Relaxed structures from a DFT study of atomic W adsorbed on Si-terminated tetragonal WSi2(112)

They can include metastable forms and reference structures, such as a clean host or a free molecule. Learned potentials proposed many of the starting structures, and made any amorphous part.

A slab (Si60W25), relaxed in rev-vdW-DF2 with the first 48 atoms held:
85
Lattice="12.8777 0 0 -3.2607 9.6582 0 0 0 22.5" pbc="T T F"
Si 3.079 3.092 6
Si 9.518 3.092 6
Si -0.154 6.311 6
Si 6.285 6.311 6
Si 3.051 9.531 6
Si 9.49 9.531 6
Si 5.51 2.3 6.67
Si 11.949 2.3 6.67
Si 2.276 5.519 6.67
Si 8.715 5.519 6.67
Si -0.957 8.739 6.67
Si 5.482 8.739 6.67
W 1.479 1.485 7.322
W 7.918 1.485 7.322
W 4.685 4.705 7.322
W 11.124 4.705 7.322
W 1.451 7.924 7.322
W 7.89 7.924 7.322
Si 3.887 0.671 7.973
Si 10.326 0.671 7.973
Si 0.654 3.89 7.973
Si 7.093 3.89 7.973
Si 3.86 7.109 7.973
Si 10.299 7.109 7.973
Si 3.085 3.098 8.643
Si 9.524 3.098 8.643
Si -0.148 6.317 8.643
Si 6.29 6.317 8.643
Si 3.057 9.537 8.643
Si 9.496 9.537 8.643
W 5.493 2.283 9.294
W 11.932 2.283 9.294
W 2.26 5.503 9.294
W 8.699 5.503 9.294
W -0.973 8.722 9.294
W 5.465 8.722 9.294
Si 1.462 1.468 9.946
Si 7.901 1.468 9.946
Si 4.668 4.688 9.946
Si 11.107 4.688 9.946
Si 1.435 7.907 9.946
Si 7.874 7.907 9.946
Si 3.893 0.676 10.616
Si 10.332 0.676 10.616
Si 0.66 3.896 10.616
Si 7.099 3.896 10.616
Si 3.866 7.115 10.616
Si 10.304 7.115 10.616
W 9.491 9.531 11.246
W 3.071 3.086 11.315
W 9.522 3.093 11.286
W -0.161 6.324 11.274
W 6.28 6.309 11.271
W 3.058 9.521 11.264
Si 5.501 2.282 11.886
Si 11.937 2.298 11.908
Si 2.255 5.519 11.886
Si 8.711 5.516 11.882
Si -0.955 8.726 11.909
Si 5.475 8.739 11.879
Si 1.461 1.465 12.553
Si 4.674 4.694 12.729
Si 7.89 1.455 12.794
Si 11.11 4.67 12.782
Si 1.419 7.905 12.787
Si 7.861 7.886 12.758
W 3.925 0.685 13.191
W 10.351 0.695 13.184
W 0.67 3.92 13.193
W 7.11 3.924 13.177
W 3.889 7.141 13.177
W 10.319 7.134 13.181
Si 9.503 3.069 13.896
Si -0.155 6.296 13.888
Si 6.28 6.274 13.888
Si 3.044 9.509 13.881
Si 9.469 9.502 13.858
Si 3.051 3.05 14.023
Si 5.605 2.316 14.38
Si 2.376 5.541 14.376
Si 8.849 5.506 14.395
Si 5.65 8.688 14.388
Si 12.047 2.249 14.486
Si -0.998 8.82 14.488
W 1.435 1.429 14.997

A slab (Si60W25), relaxed in rev-vdW-DF2 with the first 48 atoms held:
85
Lattice="12.8777 0 0 -3.2607 9.6582 0 0 0 22.5" pbc="T T F"
Si 3.079 3.092 6
Si 9.518 3.092 6
Si -0.154 6.311 6
Si 6.285 6.311 6
Si 3.051 9.531 6
Si 9.49 9.531 6
Si 5.51 2.3 6.67
Si 11.949 2.3 6.67
Si 2.276 5.519 6.67
Si 8.715 5.519 6.67
Si -0.957 8.739 6.67
Si 5.482 8.739 6.67
W 1.479 1.485 7.322
W 7.918 1.485 7.322
W 4.685 4.705 7.322
W 11.124 4.705 7.322
W 1.451 7.924 7.322
W 7.89 7.924 7.322
Si 3.887 0.671 7.973
Si 10.326 0.671 7.973
Si 0.654 3.89 7.973
Si 7.093 3.89 7.973
Si 3.86 7.109 7.973
Si 10.299 7.109 7.973
Si 3.085 3.098 8.643
Si 9.524 3.098 8.643
Si -0.148 6.317 8.643
Si 6.29 6.317 8.643
Si 3.057 9.537 8.643
Si 9.496 9.537 8.643
W 5.493 2.283 9.294
W 11.932 2.283 9.294
W 2.26 5.503 9.294
W 8.699 5.503 9.294
W -0.973 8.722 9.294
W 5.465 8.722 9.294
Si 1.462 1.468 9.946
Si 7.901 1.468 9.946
Si 4.668 4.688 9.946
Si 11.107 4.688 9.946
Si 1.435 7.907 9.946
Si 7.874 7.907 9.946
Si 3.893 0.676 10.616
Si 10.332 0.676 10.616
Si 0.66 3.896 10.616
Si 7.099 3.896 10.616
Si 3.866 7.115 10.616
Si 10.304 7.115 10.616
W 3.067 3.087 11.266
W 9.515 3.097 11.309
W -0.152 6.31 11.279
W 6.286 6.299 11.317
W 3.055 9.525 11.272
W 9.482 9.532 11.282
Si 5.482 2.277 11.923
Si 11.931 2.312 11.897
Si 2.268 5.519 11.884
Si 8.74 5.526 11.908
Si 5.489 8.727 11.893
Si -0.945 8.76 11.875
Si 7.902 1.446 12.7
Si 4.657 4.677 12.704
Si 1.474 1.466 12.772
Si 11.082 4.668 12.83
Si 1.462 7.898 12.766
Si 7.866 7.874 12.807
W 7.099 3.894 13.081
W 3.926 0.716 13.205
W 10.351 0.703 13.2
W 0.683 3.929 13.188
W 3.908 7.145 13.208
W 10.36 7.171 13.181
Si 3.125 3.05 13.887
Si -0.13 6.268 13.883
Si 3.064 9.529 13.879
Si 9.501 9.491 13.886
Si 6.339 6.225 14.046
Si 9.466 3.072 14.056
Si -0.677 2.182 14.403
Si 2.504 5.412 14.392
Si -0.687 8.64 14.358
Si 5.666 8.675 14.398
Si 5.865 2.195 14.65
Si 9.117 5.834 14.783
W 7.514 4.181 15.402
